Crystal record: Sc3Pd2Sn4 (P-6)

Sc3Pd2Sn4 was built from Sc3Pd2In4 (P-6; itself a constructed crystal) by replacing In by Sn.

r2SCAN: meta-GGA DFT (our DFT code), gave the structure
HSE06: hybrid DFT (our DFT code), relaxed for itself
PBEsol: plane-wave DFT (our DFT code), relaxed for itself
HISS+SOC: hybrid DFT (our DFT code), relaxed for itself

Computing times, on virtual CPUs of a shared AMD EPYC server
Method | k-points | One run
r2SCAN (our DFT code) | 5×5×9 | 60 s on 1 CPU
PBEsol (our DFT code) | 5×5×9 | 32 s on 1 CPU
LAK (VASP) | 5×5×9 | not given
rMS-RPBEl (VASP) | 5×5×9 | not given
HSE06 (our DFT code) | 5×5×9 | 95 s on 8 CPUs
HISS+SOC (our DFT code) | 5×5×9 | 4.6 min on 16 CPUs
One run is the wall time to compute the 9-atom cell from scratch, at fixed geometry with those k-points, plus any analysis of its bands, orbitals and charges, which differs between methods.

HSE06 tends to make a metal's bands too wide and its moments too large, so a GGA is often nearer to measurement. HISS+SOC tends to make a metal's bands too wide and its moments too large, so a GGA is often nearer to measurement. HISS is a doubly range-separated hybrid on PBE, with exact exchange only at middle range. The density of states is a broadened average over interpolated bands, and can be 20% or more from the value at the Fermi level itself.

data_Sc3Pd2Sn4
_symmetry_space_group_name_H-M 'P-6'
_symmetry_Int_Tables_number 174
_cell_length_a 7.307
_cell_length_b 7.307
_cell_length_c 4.135
_cell_angle_alpha 90
_cell_angle_beta 90
_cell_angle_gamma 120
loop_
_atom_site_label
_atom_site_fract_x
_atom_site_fract_y
_atom_site_fract_z
Sc1 0.02 0.4105 0
Pd1 0 0 0
Pd2 0.3333 0.6667 0.5
Sn1 0.6667 0.3333 0.5
Sn2 0.2434 0.2653 0.5

Formation energy (eV/atom): r2SCAN gives −0.667, HSE06 gives −0.743, PBEsol gives −0.699
Volume per atom (Å³): r2SCAN gives 21.25, HSE06 gives 21.19, PBEsol gives 20.70, HISS+SOC gives 21.03
Density of states at E_F (states/eV per atom): r2SCAN gives 0.66, HSE06 gives 0.52, PBEsol gives 0.75, HISS+SOC gives 0.49
Highest phonon at Γ (cm⁻¹): PBEsol gives 190

It has no band gap in r2SCAN. It has none in HSE06 or HISS+SOC either.

At 0 K, r2SCAN finds it unstable against strain.